Relaxed crystal structures

Ir2Pt (P-3m1), relaxed in r2SCAN+rVV10:
{"group": "P-3m1", "cell": {"a": 2.734, "c": 6.686}, "sites": [["Ir", "2d", "1/3", "2/3", 0.34], ["Pt", "1a", 0, 0, 0]]}

Ba2PtCu (R3m), relaxed in r2SCAN+rVV10:
{"group": "R3m", "cell": {"a": 4.465, "c": 24.947}, "sites": [["Ba", "3a", 0, 0, 0], ["Ba", "3a", 0, 0, 0.1615], ["Pt", "3a", 0, 0, 0.4139], ["Cu", "3a", 0, 0, 0.7475]]}

Ba2PtCu (Amm2), relaxed in r2SCAN+rVV10:
{"group": "Amm2", "cell": {"a": 4.527, "b": 4.508, "c": 11.711}, "sites": [["Ba", "2a", 0, 0, 0.14], ["Ba", "2b", 0.5, 0, 0.8597], ["Pt", "2a", 0, 0, 0.4393], ["Cu", "2b", 0.5, 0, 0.5528]]}

Ba2PtCu (R3m), relaxed in r2SCAN:
{"group": "R3m", "cell": {"a": 4.5, "c": 25.314}, "sites": [["Ba", "3a", 0, 0, 0], ["Ba", "3a", 0, 0, 0.1589], ["Pt", "3a", 0, 0, 0.4126], ["Cu", "3a", 0, 0, 0.7462]]}

Ba2PtCu (Amm2), relaxed in r2SCAN:
{"group": "Amm2", "cell": {"a": 4.564, "b": 4.54, "c": 11.871}, "sites": [["Ba", "2a", 0, 0, 0.139], ["Ba", "2b", 0.5, 0, 0.8613], ["Pt", "2a", 0, 0, 0.4415], ["Cu", "2b", 0.5, 0, 0.5519]]}

KPtSb2 (R3m), relaxed in r2SCAN+rVV10:
{"group": "R3m", "cell": {"a": 4.221, "c": 22.172}, "sites": [["K", "3a", 0, 0, 0], ["Pt", "3a", 0, 0, 0.1696], ["Sb", "3a", 0, 0, 0.5544], ["Sb", "3a", 0, 0, 0.7832]]}

LuPt2Cu3 (R3m), relaxed in r2SCAN+rVV10:
{"group": "R3m", "cell": {"a": 4.899, "c": 12.668}, "sites": [["Lu", "3a", 0, 0, 0], ["Pt", "3a", 0, 0, 0.231], ["Pt", "3a", 0, 0, 0.6305], ["Cu", "9b", 0.166, 0.834, 0.4638]]}

LuPt2Cu3 (P6/mmm), relaxed in r2SCAN+rVV10:
{"group": "P6/mmm", "cell": {"a": 5.01, "c": 4.251}, "sites": [["Lu", "1a", 0, 0, 0], ["Pt", "2c", "1/3", "2/3", 0], ["Cu", "3g", 0.5, 0, 0.5]]}

Pt2Si (I4/mmm), relaxed in r2SCAN+rVV10:
{"group": "I4/mmm", "cell": {"a": 3.936, "c": 5.928}, "sites": [["Pt", "4d", 0, 0.5, 0.25], ["Si", "2a", 0, 0, 0]]}

TiPt2Cu (I4/mmm), relaxed in r2SCAN+rVV10:
{"group": "I4/mmm", "cell": {"a": 3.907, "c": 7.382}, "sites": [["Ti", "2a", 0, 0, 0], ["Pt", "4d", 0, 0.5, 0.25], ["Cu", "2b", 0, 0, 0.5]]}

TiCu3 (Fm-3m), relaxed in r2SCAN+rVV10:
{"group": "Fm-3m", "cell": {"a": 5.842}, "sites": [["Ti", "4a", 0, 0, 0], ["Cu", "4b", 0.5, 0.5, 0.5], ["Cu", "8c", 0.25, 0.25, 0.25]]}

TiCu3 (Pm-3m), relaxed in r2SCAN+rVV10:
{"group": "Pm-3m", "cell": {"a": 3.726}, "sites": [["Ti", "1a", 0, 0, 0], ["Cu", "3c", 0, 0.5, 0.5]]}

TiPt2Cu (P4/mmm), relaxed in r2SCAN+rVV10:
{"group": "P4/mmm", "cell": {"a": 3.943, "c": 3.649}, "sites": [["Ti", "1a", 0, 0, 0], ["Cu", "1c", 0.5, 0.5, 0], ["Pt", "2e", 0, 0.5, 0.5]]}

KPtSb2 (Cmcm), relaxed in r2SCAN+rVV10:
{"group": "Cmcm", "cell": {"a": 4.843, "b": 18.534, "c": 4.844}, "sites": [["K", "4c", 0, 0.1061, 0.25], ["Pt", "4c", 0, 0.3141, 0.25], ["Sb", "4c", 0, 0.4557, 0.25], ["Sb", "4c", 0, 0.7486, 0.25]]}
